Relaxed point defects in Ti4ScN4 (I4/m)

Each is one defect in a periodic cell, named by the atoms that it adds and removes. Nearby atoms may have rearranged, and its site needn't be the most stable one. Unless it was free, the lattice is the bulk crystal's, which may come from another functional.

One interstitial H atom (HN8Sc2Ti8), relaxed in r2SCAN with the lattice free:
19
Lattice="-3.4118 -3.4159 -2.1092 6.8233 0.0024 4.2148 10.2322 3.4228 14.7583" pbc="T T T"
Ti -1.227 -2.652 0.001
Ti 0.776 -2.181 2.11
N 2.721 -1.336 2.111
Ti 2.659 -1.239 4.223
N 4.758 -0.701 4.22
N 2.724 -1.332 6.33
Ti 4.661 -0.768 6.332
H 6.835 -0.001 6.328
N 4.758 -0.7 8.439
N 8.911 0.7 8.437
Sc 6.837 0 8.483
Ti 9.01 0.769 10.549
N 10.949 1.335 10.546
Sc 6.83 0.003 12.608
N 8.909 0.703 12.653
Ti 11.013 1.246 12.658
N 10.943 1.336 14.761
Ti 12.889 2.175 14.757
Ti 14.892 2.652 16.866
